Relaxed structures: amorphous Ge37As29Se34

A learned potential made each cell by melting and quenching, and DFT then relaxed it at 0 K.

A cell of the glass, with its volume free (As28Ge36Se33), relaxed in r2SCAN+rVV10:
97
Lattice="13.6919 0 0 0 13.6919 0 0 0 13.6919" pbc="T T T"
Ge 12.377 12.498 0.032
Ge 10.677 9.402 0.061
Se 2.061 5.518 0.227
Ge 3.756 8.139 0.346
Se 10.188 11.59 0.795
Se 13.358 2.899 0.948
Se 6.176 6.861 0.862
Se 5.121 3.381 1.064
As 7.09 10.812 1.182
Se 7.374 0.713 1.442
As 9.953 7.676 1.666
Se 10.012 4.057 1.769
Ge 7.636 8.515 1.816
Ge 5.273 13.404 1.968
Se 2.73 8.672 2.61
Se 0.982 12.817 2.749
Ge 12.178 3.905 2.776
Se 13.354 5.986 3.05
As 5.373 11.217 3.001
Se 4.004 1.168 3.391
As 12.561 9.602 3.395
Se 11.093 0.151 3.483
Se 4.694 5.597 3.58
As 10.16 9.169 3.747
Ge 12.72 12.049 3.87
Ge 4.335 7.877 4.133
As 6.774 8.652 4.167
Se 7.598 3.39 4.251
Ge 12.017 2.155 4.562
As 7.197 11.054 4.637
As 10.171 6.911 4.939
Ge 1.429 13.586 4.964
As 3.83 13.332 5.25
Ge 6.302 5.106 5.261
Se 0.619 2.148 5.351
As 13.232 6.325 5.447
Ge 7.81 7.06 5.726
Ge 13.247 8.845 5.67
Se 8.16 0.188 6.019
Se 1.831 5.862 6.071
Se 13.425 12.291 6.179
Ge 3.113 7.903 6.345
As 10.043 10.703 6.293
Ge 8.396 2.589 6.356
Se 10.796 3.031 6.437
Se 1.668 9.752 6.442
Ge 10.737 13.195 6.625
As 6.021 10.872 6.779
Ge 4.76 1.371 6.884
As 5.188 4.338 7.206
As 10.525 7.195 7.397
As 11.672 9.39 7.557
Ge 6.488 13.194 7.74
Ge 8.154 10.224 7.883
As 8.162 7.732 8.073
As 7.34 4.01 8.244
Se 4.413 7.565 8.346
Ge 0.47 1.13 8.354
Ge 2.34 4.728 8.535
Se 13.675 3.584 8.598
Se 3.032 1.074 8.703
Ge 10.5 13.046 9.147
Se 3.686 11.52 9.352
Ge 8.144 12.24 9.421
Se 10.062 1.687 9.616
As 6.514 2.239 9.768
Ge 4.04 3.091 9.808
Se 13.581 11.202 9.907
Se 1.541 6.446 10.106
Ge 3.917 9.274 10.06
As 11.964 7.592 10.624
Ge 13.263 3.261 10.949
Se 0.119 0.89 11.056
Ge 12.034 12.722 11.137
Se 5.126 5.635 11.261
As 6.052 9.594 11.29
Ge 2.153 11.869 11.295
As 9.933 8.878 11.408
Ge 13.624 9.269 11.36
As 11.072 4.288 11.521
Ge 8.888 1.138 11.601
As 5.417 0.03 11.801
As 7.588 3.195 11.822
As 7.706 12.648 11.824
Se 3.04 2.483 11.945
Se 8.832 6.773 11.898
As 2.3 9.29 11.919
Ge 0.705 5.244 11.964
Ge 6.521 7.36 12.214
As 12.207 6.189 12.661
Ge 3.927 4.395 12.996
Ge 6.242 1.819 13.323
Se 10.433 0.883 13.458
Ge 5.088 10.291 13.544
As 4.102 12.608 13.549
Ge 11.204 3.094 13.649
Se 13.098 9.751 13.677

A cell of the glass, with its volume free (As30Ge38Se35), relaxed in r2SCAN+rVV10:
103
Lattice="14.0639 0 0 0 14.0639 0 0 0 14.0639" pbc="T T T"
Ge 12.195 0.008 0.233
Se 2.595 6.133 0.43
As 0.384 3.023 0.483
As 7.946 0.774 0.77
Se 11.998 2.467 0.785
As 1.069 9.823 0.806
Ge 6.993 3.057 1.037
Ge 3.603 0.461 1.306
Se 11.455 10.106 1.35
As 1.531 13.186 1.271
Ge 9.897 8.265 1.435
Ge 0.523 5.385 1.599
Ge 13.359 7.71 1.727
Ge 3.041 8.301 1.66
As 8.224 11.421 1.787
As 4.871 12.557 1.95
Se 11.223 6.342 2.073
Ge 6.297 9.777 2.3
Se 11.6 13.298 2.414
Se 3.525 2.45 2.6
As 7.065 13.409 2.559
Se 7.136 4.662 2.8
Ge 11.898 1.486 3.088
Se 8.254 8.25 3.201
Se 9.814 2.496 3.611
Se 1.629 5.002 3.716
Ge 1.952 7.362 3.829
Se 14.055 1.855 3.988
Se 13.713 8.295 4.224
Se 2.816 10.627 4.257
Ge 3.922 12.77 4.29
Ge 8.531 10.56 4.417
Ge 11.5 7.004 4.594
As 6.596 1.336 4.758
Ge 4.144 1.935 4.838
Ge 6.765 3.798 5.009
Se 12.443 4.787 5.131
As 6.101 12.193 5.481
Ge 10.384 3.722 5.603
As 10.798 9.864 5.59
Se 13.899 12.204 5.558
As 4.437 4.216 5.714
As 3.643 7.372 5.686
Se 10.399 13.797 5.655
Ge 0.317 0.438 5.934
Se 8.448 5.017 6.201
As 2.803 0.463 6.338
Se 7.14 9.014 6.396
Ge 3.409 9.685 6.36
Ge 11.696 11.945 6.48
As 6.404 0.142 6.9
As 5.538 10.659 7.311
As 2.361 6.203 7.392
Ge 9.272 9.633 7.469
Ge 8.803 13.71 7.453
Ge 11.061 2.638 7.687
Ge 13.252 1.554 7.88
Se 1.589 10.034 7.898
As 4.941 3.369 7.977
Ge 13.167 5.741 8.034
Ge 2.711 2.282 8.076
Se 9.818 7.518 8.431
As 0.589 3.509 8.501
Se 9.379 1.504 8.88
Ge 4.258 5.547 8.906
Ge 1.797 7.919 9.003
As 9.132 11.664 8.964
As 11.56 12.043 8.971
Se 11.389 4.436 9.233
Ge 5.353 7.797 9.235
As 12.728 9.868 9.49
Ge 1.08 13.19 9.583
As 13.002 0.47 10.124
Se 7.476 4.871 10.106
Se 14.025 6.964 10.159
Se 2.623 1.123 10.266
Ge 10.821 8.437 10.444
Ge 0.462 2.338 10.689
Se 3.457 8.471 10.75
As 7.245 7.154 10.842
Se 3.275 4.679 10.905
Se 7.133 1.359 11.063
As 9.242 9.912 11.828
Ge 13.282 10.377 11.858
Ge 6.929 3.535 11.975
As 0.851 12.238 12.031
Se 11.009 6.651 12.165
Se 5.907 12.216 12.242
Ge 3.982 6.512 12.346
Se 0.212 4.033 12.416
Se 0.515 8.634 12.845
Se 10.599 13.157 12.806
Ge 6.312 0.332 13.027
Ge 11.169 10.81 13.084
As 4.132 1.393 13.168
Ge 9.206 7.821 13.188
As 6.933 6.83 13.326
As 0.415 0.177 13.408
Ge 7.517 10.913 13.469
As 5.05 3.6 13.65
Se 8.626 4.066 13.591
Se 5.873 9.028 13.838
As 2.559 11.506 13.761

A cell of the glass, with its volume free (As28Ge36Se33), relaxed in r2SCAN+rVV10:
97
Lattice="13.543 0 0 0 13.543 0 0 0 13.543" pbc="T T T"
Ge 13.351 3.195 0.126
Ge 4.776 3.207 0.23
Ge 11.829 6.838 0.567
As 0.053 8.597 0.601
Ge 0.765 13.25 0.928
Ge 9.338 6.516 1.148
Se 7.886 0.002 1.163
As 1.816 1.95 1.176
Se 7.077 4.068 1.197
Ge 10.099 0.786 1.432
Ge 10.227 4.059 1.389
Se 4.53 8.491 1.376
Ge 2.687 6.967 1.524
As 11.78 12.548 1.767
Se 12.631 4.898 1.927
Se 3.616 4.808 2.242
Se 8.795 9.895 2.191
As 4.654 12.409 2.277
As 4.697 1.285 2.468
Ge 7.189 1.661 2.837
Ge 2.25 12.419 2.762
As 0.819 7.83 2.884
Se 10.08 2.461 3.203
Ge 6.796 5.321 3.234
Ge 5.694 7.651 3.283
As 0.73 2.052 3.387
As 1.782 10.074 3.495
Ge 10.294 11.365 3.519
Se 9.038 6.23 3.577
Ge 7.156 9.575 3.855
Ge 2.547 3.602 4.066
Se 11.59 9.417 4.27
Ge 5.825 11.627 4.292
As 1.775 0.199 4.816
As 4.322 2.02 4.804
As 6.376 3.523 5.031
Se 7.287 13.386 5.034
Se 4.112 7.455 5.109
Ge 13.525 10.448 5.134
Se 11.604 4.505 5.438
Se 13.137 12.784 5.391
Ge 3.106 9.567 5.507
As 1.509 5.256 5.59
Ge 9.29 12.106 5.871
Se 8.156 9.244 6.008
As 0.03 3.369 6.188
As 4.606 11.287 6.379
Se 10.416 0.877 6.461
Ge 8.676 2.932 6.534
As 5.671 5.256 6.749
As 1.149 9.284 7.01
Ge 3.271 4.884 7.21
Se 8.693 5.848 7.26
Ge 10.981 5.377 7.545
Ge 6.301 9.793 7.48
Se 3.574 2.625 7.923
Se 12.501 7.042 8.102
As 1.662 11.414 8.159
Se 7.334 1.876 8.327
Se 11.375 11.223 8.313
Ge 11.127 0.067 8.628
Ge 13.356 3.197 8.65
Ge 5.717 3.616 8.605
As 5.817 7.629 8.714
As 13.496 0.764 8.874
Se 7.284 11.341 9.005
Se 11.067 3.649 9.168
Se 2.717 5.932 9.266
Ge 8.139 6.948 9.366
Se 3.296 10.173 9.475
Se 3.417 0.332 9.823
As 9.65 8.855 9.776
Ge 13.3 11.154 9.753
Ge 1.609 4.009 10.216
Ge 11.699 7.589 10.302
Se 9.683 0.015 10.512
Ge 8.788 2.332 10.698
Se 13.507 9.006 10.843
Ge 6.136 4.244 11.001
Se 5.38 8.398 10.951
Ge 6.942 10.241 11.103
Ge 3.714 11.884 11.111
As 13.471 1.223 11.296
As 8.255 5.517 11.335
As 2.358 1.804 11.431
Se 6.504 2.04 11.884
As 11.83 5.675 11.895
Ge 13.28 12.361 11.981
As 8.956 9.265 12.117
Se 4.36 5.155 12.245
As 0.7 5.163 12.269
Se 5.707 11.764 12.44
As 1.831 7.373 12.816
Se 2.012 11.614 12.774
Ge 7.406 7.303 12.943
Se 10.576 2.352 13.165
As 11.452 11.355 13.247

A cell of the glass, with its volume free (As30Ge38Se35), relaxed in r2SCAN+rVV10:
103
Lattice="13.9403 0 0 0 13.9403 0 0 0 13.9403" pbc="T T T"
Ge 11.68 0.241 0.036
Ge 9.665 4.037 0.048
Ge 13.483 4.074 0.454
Se 9 11.866 0.783
Se 0.613 10.511 0.915
Ge 3.492 1.651 1.008
Se 11.392 2.47 1.027
Ge 12.114 10.344 1.23
As 5.638 3.007 1.27
As 4.644 6.431 1.265
Ge 1.219 8.16 1.345
As 4.318 9.918 1.626
As 7.314 1.218 1.671
Se 1.583 3.054 1.849
As 11.042 12.566 1.805
As 7.948 8.485 1.935
Ge 8.349 4.501 2.24
Se 13.098 7.17 2.156
As 3.438 13.397 2.2
Ge 6.76 6.409 2.686
As 3.264 7.944 2.773
Ge 5.764 13.801 2.935
Ge 6.258 9.835 3.178
Se 10.319 5.706 3.3
As 12.145 9.055 3.362
Ge 9.808 8.145 3.494
Se 13.753 13.546 3.59
Ge 0.61 1.827 3.736
Ge 7.627 2.593 3.848
Ge 9.504 13.504 3.802
As 7.183 12.02 3.872
Se 12.582 3.206 4.063
Se 1.74 10.6 4.431
Se 4.572 4.583 4.531
As 1.168 6.611 4.762
Se 5.632 1.078 5.095
Se 9.466 1.543 5.146
Se 10.649 11.654 5.102
As 2.6 1.89 5.159
Ge 6.377 6.136 5.326
Se 5.478 8.871 5.259
As 13.571 4.773 5.508
Ge 9.813 5.808 5.752
Se 9.176 8.109 5.806
Ge 3.541 10.127 5.921
Ge 6.277 12.888 5.973
Ge 0.042 13.214 6.021
As 3.096 5.579 6.097
As 13.905 10.724 6.195
Se 8.041 4.452 6.338
Ge 1.583 3.631 6.524
Ge 2.24 0.122 6.819
As 12.058 0.688 6.754
Ge 4.053 12.352 6.872
As 12.495 7.905 7.101
As 11.816 5.483 7.187
As 0.84 7.011 7.188
Ge 10.553 12.684 7.229
Ge 2.433 8.789 7.618
Ge 8.116 12.768 7.652
Se 7.669 10.416 7.907
Ge 5.104 6.042 8.118
Se 1.132 10.676 8.334
Se 4.985 2.518 8.377
Se 0.982 3.025 8.788
Ge 12.95 1.483 8.899
Se 11.372 11.177 8.951
Se 3.967 8.011 9.196
Ge 2.521 0.899 9.279
Se 7.08 7.058 9.254
Se 4.449 12.443 9.262
As 10.115 7.455 9.433
Ge 9.392 9.876 9.445
Se 8.015 0.301 9.506
As 12.52 8.107 9.64
Ge 5.666 0.571 9.664
Se 11.171 2.758 9.846
As 4.253 4.331 9.945
Se 0.206 13.533 9.86
Se 13.669 6.043 10.114
As 7.97 5.067 10.278
Ge 12.326 4.385 11.212
Se 8.207 10.579 11.377
As 5.885 5.064 11.616
As 9.171 6.795 11.655
As 11.001 13.368 11.77
Ge 5.271 0.958 12.029
Ge 13.338 12.513 11.99
Se 0.165 3.189 12.224
Ge 3.352 8.543 12.236
Ge 0.022 9.946 12.32
Se 2.818 10.993 12.337
Se 8.639 2.477 12.485
As 2.919 0.931 12.645
Ge 10.063 11.253 12.668
Ge 6.326 2.993 12.844
As 11.098 5.729 12.823
As 11.475 9.296 13.064
Se 6.088 12.911 13.082
Se 1.445 7.131 13.214
Ge 3.764 12.731 13.705
As 5.297 8.418 13.867
Se 0.096 13.861 13.893

A cell of the glass, with its volume free (As28Ge36Se33), relaxed in r2SCAN+rVV10:
97
Lattice="13.7184 0 0 0 13.7184 0 0 0 13.7184" pbc="T T T"
Ge 13.626 12.401 0.129
Ge 6.452 1.33 0.247
Se 5.144 10.357 0.382
Se 0.043 5.506 0.579
Ge 2.769 10.506 0.556
Se 7.931 3.132 0.73
Se 7.811 7.261 0.786
Ge 2.842 0.339 1.076
As 4.424 2.193 1.245
Ge 10.138 6.93 1.204
As 0.853 1.805 1.305
Se 11.257 8.982 1.45
Se 7.406 13.167 1.476
Ge 1.324 7.533 1.663
Se 3.259 5.993 1.757
As 11.251 0.797 1.905
As 11.114 3.268 1.895
Ge 5.592 11.742 2.277
Se 13.667 11.873 2.617
Ge 13.239 4.369 2.688
As 2.224 10.854 3.003
Ge 13.393 0.659 3.121
Ge 7.503 3.2 3.128
As 3.543 12.923 3.151
Se 6.329 5.3 3.312
Ge 12.843 8.692 3.347
Ge 10.104 6.024 3.494
As 1.624 3.38 3.648
Se 5.089 8.886 3.609
As 9.816 3.677 3.926
Ge 2.903 5.474 4.063
Se 12.471 6.256 4.123
Ge 6.153 10.78 4.53
Se 9.829 11.155 4.649
Ge 6.638 1.467 4.89
Se 4.4 2.473 5.041
Se 8.981 7.472 4.971
Se 2.069 7.464 5.084
Ge 10.917 8.98 5.06
Ge 0.365 1.831 5.262
As 4.997 4.816 5.254
Se 10.363 1.024 5.403
Ge 4.424 7.951 5.832
Se 1.854 0.123 6.121
As 13.296 10.849 6.502
Ge 10.074 12.659 6.499
Se 7.346 3.154 6.611
Se 3.59 10.307 6.575
As 11.159 4.341 6.822
Ge 9.539 2.541 7.107
Se 1.3 4.226 7.252
Ge 13.031 2.766 7.396
As 11.799 9.115 7.42
Se 7.271 9.638 7.64
As 13.437 7.239 7.655
Se 8.037 13.04 7.699
Ge 1.527 10.316 7.906
Ge 11.992 12.358 8.035
Ge 5.297 11.318 8.218
As 3.216 7.135 8.437
Ge 1.48 0.376 8.469
As 10.147 5.693 8.61
As 7.172 7.539 8.861
Se 4.503 3.436 9.041
As 12.853 0.846 9.074
Ge 2.585 4.852 9.19
Ge 8.494 11.28 9.248
As 1.227 8.322 9.324
Se 9.461 1.849 9.422
Se 1.929 11.988 9.542
Ge 12.278 6.267 9.628
As 10.867 10.949 9.734
Ge 3.168 1.626 9.856
Ge 4.997 7.84 10.027
As 13.104 4.044 10.307
Ge 9.696 4.053 10.349
Se 4.892 10.213 10.498
As 8.497 8.386 10.747
Se 4.701 0.017 10.752
Se 7.533 4.622 11.211
Ge 7.297 10.554 11.346
Ge 11.337 12.958 11.284
As 1.485 4.717 11.404
As 6.11 1.8 11.557
Se 12.115 7.624 11.602
As 2.193 2.43 11.975
As 11.427 3.681 12.069
Ge 7.403 6.81 12.217
Se 5.011 6.937 12.21
Se 9.206 13.649 12.34
Se 12.192 11.022 12.639
As 4.371 3.316 12.729
As 2.203 12.505 13.001
Ge 11.573 5.896 13.156
Se 1.725 8.689 13.213
Ge 8.716 11.626 13.501
As 12.731 0.908 13.607

A cell of the glass, with its volume free (As30Ge38Se35), relaxed in r2SCAN+rVV10:
103
Lattice="13.9509 0 0 0 13.9509 0 0 0 13.9509" pbc="T T T"
Ge 9.453 5.86 0.081
As 10.616 1.647 0.25
Ge 0.186 9.436 0.307
Ge 13.886 12.716 0.328
Ge 5.956 12.27 0.761
Ge 8.409 0.667 1.014
Se 6.633 2.32 1.143
Se 1.339 7.526 1.148
Se 6.537 6.625 1.685
Se 10.996 9.362 1.738
As 13.573 4.182 1.788
Ge 11.333 3.232 2.016
Ge 7.34 9.041 1.953
Ge 0.962 2.132 2.068
Se 3.7 13.466 2.181
Ge 3.58 2.145 2.302
Se 9.803 5.008 2.343
Se 5.112 10.213 2.255
Se 7.831 12.791 2.375
As 13.185 9.972 2.582
Se 13.299 12.387 2.58
Se 3.13 5.223 3.382
Ge 5.472 4.827 4.044
Se 2.195 9.078 4.027
Se 10.309 0.306 4.154
As 13.818 1.283 4.167
As 11.607 2.311 4.259
Ge 4.272 13.102 4.427
As 8.181 7.685 4.514
Ge 2.86 3.082 4.594
Ge 5.353 10.779 4.567
Se 12.458 7.297 4.688
Se 5.917 0.876 4.805
As 10.041 10.918 5.035
As 5.89 7.078 5.26
As 7.723 9.974 5.323
As 0.564 3.286 5.438
Ge 4.054 8.86 5.533
Ge 0.504 8.327 5.562
Se 2.193 12.993 5.558
As 8.081 3.101 5.672
Ge 11.464 9.058 5.998
Ge 9.264 1.017 6.167
Se 4.355 4.054 6.39
Se 13.428 10.32 6.44
Ge 5.969 2.305 6.757
Ge 8.843 6.845 6.804
As 2.775 0.905 6.966
As 7.953 13.047 6.96
As 13.03 0.048 7.141
Se 1.355 6.857 7.162
Ge 9.291 4.462 7.331
As 10.165 11.898 7.279
As 11.727 3.88 7.545
As 0.589 1.859 7.571
As 6.574 7.308 7.691
As 6.882 9.77 7.667
As 11.186 1.45 7.761
Ge 3.32 8.13 7.864
As 10.609 8.01 8.061
Se 2.57 10.477 8.133
Ge 9.217 9.983 8.49
As 3.718 13.615 8.838
Ge 5.621 1.171 8.976
Se 7.649 13.81 9.245
Se 8.185 4.203 9.456
As 11.905 4.813 9.848
As 10.552 1.015 10.137
Se 1.809 3.294 10.135
As 4.691 5.964 10.138
Se 12.767 9.448 10.15
Ge 3.348 10.25 10.322
Ge 11.922 11.705 10.379
Ge 10.09 3.383 10.656
Se 9.413 10.805 10.721
Ge 2.177 0.405 10.78
Se 5.507 11.183 10.785
Se 12.778 1.082 10.976
Ge 13.494 3.369 11.124
Se 7.561 7.777 11.104
Ge 3.443 7.9 11.093
Ge 5.213 2.285 11.209
Se 1.182 7.223 11.208
Ge 10.78 8.549 11.318
Ge 3.64 4.198 11.443
Se 1.575 11.54 11.4
As 6.498 5.755 11.783
Ge 6.189 9.404 12.236
Se 3.974 0.69 12.434
Se 7.888 13.872 12.707
Ge 7.165 2.218 12.758
As 9.348 3.437 13.003
Se 11.721 6.173 12.973
Se 11.832 12.073 13.062
Ge 13.462 4.581 13.345
Ge 1.442 6.046 13.252
As 4.158 8.595 13.333
Ge 11.785 9.593 13.416
Ge 5.125 6.428 13.742
Se 7.777 10.271 13.758
As 1.84 11.233 13.784
Se 0.351 1.046 13.913
As 3.389 4.639 13.852
